Relaxed crystal structures

ScVO3 (R-3), relaxed in HSE06:
{"group": "R-3", "cell": {"a": 5.185, "c": 14.003}, "sites": [["Sc", "6c", 0, 0, 0.3595], ["V", "6c", 0, 0, 0.1513], ["O", "18f", 0.304, 0.0094, 0.2478]]}

ScAlV2O6 (R3), relaxed in HSE06:
{"group": "R3", "cell": {"a": 5.052, "c": 13.591}, "sites": [["Sc", "3a", 0, 0, 0.357], ["Al", "3a", 0, 0, 0.643], ["V", "3a", 0, 0, 0.1475], ["V", "3a", 0, 0, 0.8483], ["O", "9b", 0.3012, -0.0235, 0.245], ["O", "9b", -0.3007, -0.0233, 0.7431]]}

Sc2Sn5O13 (P-1), relaxed in HSE06:
{"group": "P-1", "cell": {"a": 5.832, "b": 7.393, "c": 11.871, "alpha": 82.61, "beta": 89.65, "gamma": 107.93}, "sites": [["Sn", "1a", 0, 0, 0], ["Sn", "1c", 0, 0.5, 0], ["Sn", "2i", 0.3988, 0.2418, 0.1498], ["Sn", "2i", 0.4022, 0.7449, 0.1494], ["Sn", "2i", 0.7971, 0.4893, 0.2997], ["Sn", "2i", 0.7997, 0.9922, 0.298], ["Sc", "2i", 0.2184, 0.7204, 0.4488], ["Sc", "2i", 0.2148, 0.2242, 0.4443], ["O", "2i", 0.7618, 0.9075, 0.1392], ["O", "2i", 0.1578, 0.1409, 0.2879], ["O", "2i", 0.5654, 0.3564, 0.4376], ["O", "2i", 0.6433, 0.333, 0.0104], ["O", "2i", 0.0426, 0.579, 0.1632], ["O", "2i", 0.443, 0.8195, 0.31], ["O", "2i", 0.8045, 0.0476, 0.4654], ["O", "2i", 0.2843, 0.9765, 0.0978], ["O", "2i", 0.6879, 0.2226, 0.243], ["O", "2i", 0.0562, 0.4393, 0.4062], ["O", "2i", 0.1192, 0.2684, 0.0491], ["O", "2i", 0.5134, 0.5091, 0.2013], ["O", "2i", 0.8848, 0.745, 0.3715]]}

Mg3Co2Sc2O8 (C2/m), relaxed in HSE06:
{"group": "C2/m", "cell": {"a": 8.487, "b": 8.599, "c": 6.075, "beta": 135.1}, "sites": [["Sc", "2a", 0, 0, 0], ["Sc", "2c", 0, 0, 0.5], ["Mg", "2d", 0, 0.5, 0.5], ["Co", "4e", 0.25, 0.25, 0], ["Mg", "4f", 0.25, 0.25, 0.5], ["O", "4i", 0.2396, 0, 0.9955], ["O", "4i", 0.2374, 0, 0.4786], ["O", "4g", 0, 0.2389, 0], ["O", "4h", 0, 0.2499, 0.5]]}

Mg3Co2Sc2O8 (Fmmm), relaxed in HSE06:
{"group": "Fmmm", "cell": {"a": 8.392, "b": 8.477, "c": 8.655}, "sites": [["Mg", "4a", 0, 0, 0], ["Mg", "8c", 0, 0.25, 0.25], ["Co", "8d", 0.25, 0, 0.25], ["Sc", "8e", 0.25, 0.25, 0], ["O", "8f", 0.25, 0.25, 0.25], ["O", "8g", 0.2414, 0, 0], ["O", "8h", 0, 0.2398, 0], ["O", "8i", 0, 0, 0.2351]]}

Mg10Ni5Sc4O21 (C2/m), relaxed in HSE06:
{"group": "C2/m", "cell": {"a": 5.201, "b": 9.017, "c": 17.159, "beta": 95.93}, "sites": [["Ni", "2a", 0, 0, 0], ["Ni", "4g", 0, 0.3329, 0], ["Ni", "4i", 0.7083, 0, 0.141], ["Mg", "8j", 0.7198, 0.3376, 0.1393], ["Sc", "8j", 0.4262, 0.3338, 0.284], ["Mg", "4i", 0.1485, 0, 0.4291], ["Mg", "8j", 0.1395, 0.3361, 0.4291], ["O", "4i", 0.3587, 0, 0.0716], ["O", "8j", 0.3562, 0.334, 0.0691], ["O", "4i", 0.048, 0, 0.2093], ["O", "8j", 0.582, 0.1814, 0.2091], ["O", "4i", 0.8114, 0, 0.3592], ["O", "8j", 0.2729, 0.1797, 0.3594], ["O", "2d", 0, 0.5, 0.5], ["O", "4h", 0, 0.1665, 0.5]]}

Mg7Mn8Sc4O21 (C2/m), relaxed in HSE06:
{"group": "C2/m", "cell": {"a": 5.36, "b": 9.185, "c": 17.592, "beta": 95.73}, "sites": [["Mg", "2a", 0, 0, 0], ["Mg", "4g", 0, 0.3298, 0], ["Mg", "4i", 0.7081, 0, 0.1394], ["Mn", "8j", 0.7204, 0.3396, 0.1413], ["Sc", "8j", 0.4284, 0.3329, 0.2842], ["Mg", "4i", 0.1473, 0, 0.4283], ["Mn", "8j", 0.139, 0.3377, 0.4276], ["O", "4i", 0.3695, 0, 0.0705], ["O", "8j", 0.351, 0.338, 0.0663], ["O", "4i", 0.0269, 0, 0.211], ["O", "8j", 0.591, 0.1792, 0.2124], ["O", "4i", 0.8287, 0, 0.3564], ["O", "8j", 0.2675, 0.1779, 0.3563], ["O", "2d", 0, 0.5, 0.5], ["O", "4h", 0, 0.1576, 0.5]]}

Mg10Ni5Sc4O21 (C2/m), relaxed in r2SCAN+U:
{"group": "C2/m", "cell": {"a": 5.17, "b": 9.056, "c": 17.234, "beta": 96.52}, "sites": [["Ni", "2a", 0, 0, 0], ["Mg", "4g", 0, 0.3351, 0], ["Ni", "4i", 0.7177, 0, 0.1408], ["Mg", "8j", 0.7199, 0.3342, 0.1409], ["Ni", "4i", 0.433, 0, 0.282], ["Mg", "8j", 0.4434, 0.338, 0.2819], ["Sc", "8j", 0.1521, 0.339, 0.4259], ["O", "4i", 0.3588, 0, 0.0704], ["O", "8j", 0.3599, 0.332, 0.0705], ["O", "4i", 0.0792, 0, 0.2124], ["O", "8j", 0.0783, 0.3327, 0.2107], ["O", "4i", 0.7777, 0, 0.3513], ["O", "8j", 0.3052, 0.1817, 0.3508], ["O", "2d", 0, 0.5, 0.5], ["O", "4h", 0, 0.1933, 0.5]]}

Sc2Hf5O13 (P1), relaxed in HSE06:
{"group": "P1", "cell": {"a": 6.205, "b": 6.214, "c": 6.183, "alpha": 100.03, "beta": 100.35, "gamma": 100.28}, "sites": [["Hf", "1a", 0.983, 0.983, 0.983], ["Hf", "1a", 0.6182, 0.2905, 0.1589], ["Hf", "1a", 0.1489, 0.616, 0.2957], ["Hf", "1a", 0.2891, 0.1471, 0.6183], ["Hf", "1a", 0.4413, 0.6832, 0.8705], ["Sc", "1a", 0.8609, 0.4386, 0.6902], ["Sc", "1a", 0.69, 0.863, 0.4481], ["O", "1a", 0.569, 0.2014, 0.4509], ["O", "1a", 0.4442, 0.5727, 0.2007], ["O", "1a", 0.2086, 0.4463, 0.576], ["O", "1a", 0.9459, 0.3058, 0.1022], ["O", "1a", 0.1001, 0.944, 0.3081], ["O", "1a", 0.3085, 0.0973, 0.9509], ["O", "1a", 0.7417, 0.7421, 0.749], ["O", "1a", 0.8425, 0.5761, 0.395], ["O", "1a", 0.3883, 0.8402, 0.5867], ["O", "1a", 0.5741, 0.3947, 0.8491], ["O", "1a", 0.6685, 0.9458, 0.1101], ["O", "1a", 0.1126, 0.6709, 0.947], ["O", "1a", 0.9488, 0.1071, 0.6725]]}

Mg10Ni5Sc4O21 (C2/c), relaxed in r2SCAN+U:
{"group": "C2/c", "cell": {"a": 8.982, "b": 5.197, "c": 34.686, "beta": 99.85}, "sites": [["Ni", "4a", 0, 0, 0], ["Mg", "8f", 0.3348, 0, -0.0001], ["Ni", "8f", 0.0462, 0.6649, 0.0706], ["Mg", "8f", 0.3811, 0.668, 0.0706], ["Mg", "8f", 0.7127, 0.6667, 0.0706], ["Ni", "8f", 0.0963, 0.3281, 0.1416], ["Mg", "8f", 0.4298, 0.3422, 0.1412], ["Mg", "8f", 0.7529, 0.332, 0.1412], ["Sc", "8f", 0.4731, -0.0056, 0.2086], ["Sc", "8f", 0.8134, -0.0055, 0.2195], ["O", "8f", 0.0232, 0.3326, 0.0353], ["O", "8f", 0.3555, 0.3334, 0.0353], ["O", "8f", 0.6913, 0.3336, 0.0353], ["O", "8f", 0.0702, 0, 0.1064], ["O", "8f", 0.4022, -0.0006, 0.106], ["O", "8f", 0.7373, -0.0007, 0.1053], ["O", "8f", 0.1204, 0.6447, 0.176], ["O", "8f", 0.2952, 0.1812, 0.1762], ["O", "8f", 0.9342, 0.1701, 0.176], ["O", "4e", 0, 0.8062, 0.25], ["O", "8f", 0.6552, 0.8398, 0.2498]]}
